Relaxed structures: I4/mmm TiH2(101) on F-43m AlP(110)

10 cells of TiH2(101) on 4 of AlP(110), with [1-3-1] along [001]; the film is strained by +2.6% and −1.9% in the plane and −0.4% along its normal. The learned potential PET-MAD placed the film on the substrate, for up to three pairs of terminations. DFT then relaxed up to 6 Å on each side of the interface, with the rest of the substrate held and the rest of the film rigid, and the same atoms of each slab alone.

The interface (40 Al, 80 H, 40 P and 40 Ti atoms), relaxed in r2SCAN+rVV10:
200
Lattice="0 5.4636 0 -15.4534 0 0 0 0 43.2" pbc="T T F"
P -11.595 1.223 7.559
P -7.732 1.223 7.559
P -3.868 1.223 7.559
P -0.005 1.223 7.559
Al -13.526 2.326 8.167
Al -9.663 2.326 8.167
Al -5.799 2.326 8.167
Al -1.936 2.326 8.167
Al -11.591 0.003 9.581
Al -7.728 0.003 9.581
Al -3.864 0.003 9.581
Al -0.001 0.003 9.581
P -13.524 4.099 9.676
P -9.66 4.099 9.676
P -5.797 4.099 9.676
P -1.934 4.099 9.676
P -11.59 1.342 11.575
P -7.727 1.342 11.575
P -3.863 1.342 11.575
P 0 1.342 11.575
Al -13.52 2.717 11.613
Al -9.657 2.717 11.613
Al -5.794 2.717 11.613
Al -1.93 2.717 11.613
Al -11.59 0 13.521
Al -7.727 0 13.521
Al -3.863 0 13.521
Al 0 0 13.521
P -13.522 4.098 13.521
P -9.658 4.098 13.521
P -5.795 4.098 13.521
P -1.932 4.098 13.521
P -11.59 1.366 15.453
P -7.727 1.366 15.453
P -3.863 1.366 15.453
P 0 1.366 15.453
Al -13.522 2.732 15.453
Al -9.658 2.732 15.453
Al -5.795 2.732 15.453
Al -1.932 2.732 15.453
Al -11.59 0 17.384
Al -7.727 0 17.384
Al -3.863 0 17.384
Al 0 0 17.384
P -13.522 4.098 17.384
P -9.658 4.098 17.384
P -5.795 4.098 17.384
P -1.932 4.098 17.384
P -11.59 1.366 19.316
P -7.727 1.366 19.316
P -3.863 1.366 19.316
P 0 1.366 19.316
Al -13.522 2.732 19.316
Al -9.658 2.732 19.316
Al -5.795 2.732 19.316
Al -1.932 2.732 19.316
P -13.52 4.067 21.229
P -9.633 4.114 21.231
P -1.955 4.115 21.229
Al -11.586 5.414 21.196
Al -0.002 5.413 21.195
Al -7.69 0.045 21.286
Al -3.9 0.044 21.284
P -5.795 4.097 21.336
P -15.435 1.263 23.13
P -11.605 1.262 23.133
Al -13.52 2.613 23.076
Al -9.729 2.695 23.111
Al -1.858 2.695 23.106
P -7.709 1.484 23.197
P -3.878 1.486 23.192
Al -5.794 2.93 23.451
Al -8.043 0.089 25.046
Al -3.54 0.092 25.037
Al -15.309 5.331 25.034
Al -11.727 5.329 25.038
P -13.52 3.735 25.124
P -9.751 3.918 25.089
P -1.833 3.921 25.082
P -5.791 4.408 25.511
H -13.519 1.462 26.65
H -10.376 1.552 26.596
H -1.206 1.555 26.587
H -7.216 1.712 26.623
H -4.364 1.714 26.613
H -15.167 4.324 26.999
H -11.876 4.322 27.002
H -8.688 4.44 27.125
H -2.895 4.444 27.117
Ti -15.048 2.429 27.25
Ti -8.874 2.584 27.232
Ti -2.703 2.591 27.223
Ti -11.986 2.426 27.256
Ti -13.522 5.167 27.285
Ti -10.299 5.251 27.328
Ti -1.289 5.255 27.318
Ti -5.784 2.754 27.466
Ti -7.196 5.419 27.51
Ti -4.381 5.429 27.499
H -15.1 0.679 27.989
H -11.954 0.676 27.993
H -8.831 0.835 28.037
H -2.758 0.843 28.032
H -13.524 3.364 27.971
H -10.42 3.421 27.965
H -1.172 3.427 27.959
H -7.391 3.509 28.023
H -4.188 3.518 28.017
H -5.79 1.01 28.092
H -5.786 4.482 28.321
H -15.089 2.556 29.194
H -11.997 2.553 29.198
H -8.918 2.621 29.234
H -2.707 2.629 29.231
H -13.544 5.266 29.227
H -1.185 5.314 29.25
H -10.447 5.307 29.254
H -5.81 2.659 29.356
H -7.388 5.383 29.387
H -4.234 5.393 29.384
Ti -15.079 0.748 29.881
Ti -12.01 0.745 29.883
Ti -8.948 0.825 29.93
Ti -2.678 0.838 29.931
Ti -13.545 3.46 29.883
Ti -10.469 3.499 29.89
Ti -1.163 3.508 29.885
Ti -5.808 0.863 29.998
Ti -7.402 3.545 29.975
Ti -4.218 3.557 29.975
H -13.554 1.682 30.538
H -10.501 1.716 30.541
H -1.147 1.727 30.542
H -15.084 4.424 30.531
H -12.023 4.42 30.53
H -8.957 4.471 30.545
H -2.687 4.483 30.547
H -7.398 1.749 30.561
H -4.246 1.759 30.561
H -5.825 4.486 30.577
H -15.143 0.851 31.847
H -12.053 0.851 31.847
H -8.962 0.851 31.847
H -5.872 0.851 31.847
H -2.781 0.851 31.847
H -13.598 3.583 31.847
H -10.508 3.583 31.847
H -7.417 3.583 31.847
H -4.326 3.583 31.847
H -1.236 3.583 31.847
Ti -13.605 1.778 32.453
Ti -10.514 1.778 32.453
Ti -7.424 1.778 32.453
Ti -4.333 1.778 32.453
Ti -1.242 1.778 32.453
Ti -15.15 4.51 32.453
Ti -12.06 4.51 32.453
Ti -8.969 4.51 32.453
Ti -5.878 4.51 32.453
Ti -2.788 4.51 32.453
H -15.16 2.709 33.1
H -12.069 2.709 33.1
H -8.978 2.709 33.1
H -5.888 2.709 33.1
H -2.797 2.709 33.1
H -13.614 5.441 33.1
H -10.524 5.441 33.1
H -7.433 5.441 33.1
H -4.342 5.441 33.1
H -1.252 5.441 33.1
H -13.654 1.812 34.358
H -10.563 1.812 34.358
H -7.473 1.812 34.358
H -4.382 1.812 34.358
H -1.291 1.812 34.358
H -15.199 4.543 34.358
H -12.109 4.543 34.358
H -9.018 4.543 34.358
H -5.927 4.543 34.358
H -2.837 4.543 34.358
Ti -13.658 0.008 34.943
Ti -10.567 0.008 34.943
Ti -7.477 0.008 34.943
Ti -4.386 0.008 34.943
Ti -1.295 0.008 34.943
Ti -15.203 2.74 34.943
Ti -12.113 2.74 34.943
Ti -9.022 2.74 34.943
Ti -5.931 2.74 34.943
Ti -2.841 2.74 34.943
H -15.203 0.923 35.718
H -12.113 0.923 35.718
H -9.022 0.923 35.718
H -5.931 0.923 35.718
H -2.841 0.923 35.718
H -13.658 3.655 35.718
H -10.567 3.655 35.718
H -7.476 3.655 35.718
H -4.386 3.655 35.718
H -1.295 3.655 35.718

The strained slab of I4/mmm TiH2(101) alone (80 H and 40 Ti atoms), relaxed in r2SCAN+rVV10:
120
Lattice="0 5.4636 0 -15.4534 0 0 0 0 22.4" pbc="T T F"
H -13.446 1.5 6.576
H -10.355 1.498 6.577
H -7.264 1.498 6.578
H -4.173 1.498 6.577
H -1.082 1.499 6.576
H -14.991 4.231 6.576
H -11.9 4.231 6.576
H -8.81 4.229 6.578
H -5.719 4.229 6.578
H -2.628 4.231 6.577
Ti -14.989 2.414 7.408
Ti -11.899 2.413 7.408
Ti -8.808 2.412 7.409
Ti -5.716 2.412 7.41
Ti -2.625 2.413 7.408
Ti -13.444 5.146 7.408
Ti -10.353 5.144 7.409
Ti -7.262 5.143 7.41
Ti -4.171 5.144 7.409
Ti -1.08 5.146 7.408
H -14.997 0.62 7.993
H -11.906 0.62 7.994
H -8.816 0.618 7.994
H -5.725 0.618 7.994
H -2.634 0.619 7.994
H -7.27 3.35 7.994
H -13.452 3.352 7.993
H -10.361 3.351 7.994
H -4.179 3.35 7.994
H -1.089 3.352 7.993
H -15.033 2.513 9.278
H -11.943 2.513 9.278
H -8.852 2.512 9.279
H -5.76 2.512 9.279
H -2.67 2.513 9.278
H -13.488 5.245 9.278
H -10.397 5.244 9.278
H -7.306 5.244 9.279
H -4.215 5.244 9.279
H -1.124 5.245 9.278
Ti -15.039 0.719 9.945
Ti -11.949 0.719 9.945
Ti -8.858 0.718 9.945
Ti -5.767 0.718 9.945
Ti -2.676 0.719 9.945
Ti -7.313 3.449 9.945
Ti -4.221 3.45 9.945
Ti -13.494 3.451 9.945
Ti -10.404 3.45 9.945
Ti -1.131 3.451 9.945
H -13.504 1.656 10.556
H -10.414 1.655 10.556
H -7.323 1.655 10.556
H -4.232 1.655 10.556
H -1.141 1.656 10.556
H -15.05 4.388 10.556
H -11.959 4.388 10.556
H -8.868 4.387 10.556
H -5.777 4.386 10.556
H -2.687 4.387 10.556
H -15.1 0.828 11.846
H -12.009 0.828 11.846
H -8.919 0.828 11.846
H -5.828 0.828 11.846
H -2.737 0.828 11.846
H -13.555 3.56 11.846
H -10.464 3.56 11.846
H -7.373 3.56 11.846
H -4.283 3.56 11.846
H -1.192 3.56 11.846
Ti -13.562 1.755 12.452
Ti -10.471 1.755 12.452
Ti -7.38 1.755 12.452
Ti -4.29 1.755 12.452
Ti -1.199 1.755 12.452
Ti -15.107 4.487 12.452
Ti -12.016 4.487 12.452
Ti -8.925 4.487 12.452
Ti -5.835 4.487 12.452
Ti -2.744 4.487 12.452
H -15.116 2.686 13.099
H -12.025 2.686 13.099
H -8.935 2.686 13.099
H -5.844 2.686 13.099
H -2.753 2.686 13.099
H -13.571 5.418 13.099
H -10.48 5.418 13.099
H -7.389 5.418 13.099
H -4.299 5.418 13.099
H -1.208 5.418 13.099
H -13.61 1.788 14.357
H -10.52 1.788 14.357
H -7.429 1.788 14.357
H -4.338 1.788 14.357
H -1.248 1.788 14.357
H -15.156 4.52 14.357
H -12.065 4.52 14.357
H -8.974 4.52 14.357
H -5.884 4.52 14.357
H -2.793 4.52 14.357
Ti -15.16 2.716 14.942
Ti -12.069 2.716 14.942
Ti -8.978 2.716 14.942
Ti -5.888 2.716 14.942
Ti -2.797 2.716 14.942
Ti -13.614 5.448 14.942
Ti -10.524 5.448 14.942
Ti -7.433 5.448 14.942
Ti -4.342 5.448 14.942
Ti -1.252 5.448 14.942
H -15.16 0.899 15.718
H -12.069 0.899 15.718
H -8.978 0.899 15.718
H -5.888 0.899 15.718
H -2.797 0.899 15.718
H -13.614 3.631 15.718
H -10.524 3.631 15.718
H -7.433 3.631 15.718
H -4.342 3.631 15.718
H -1.252 3.631 15.718
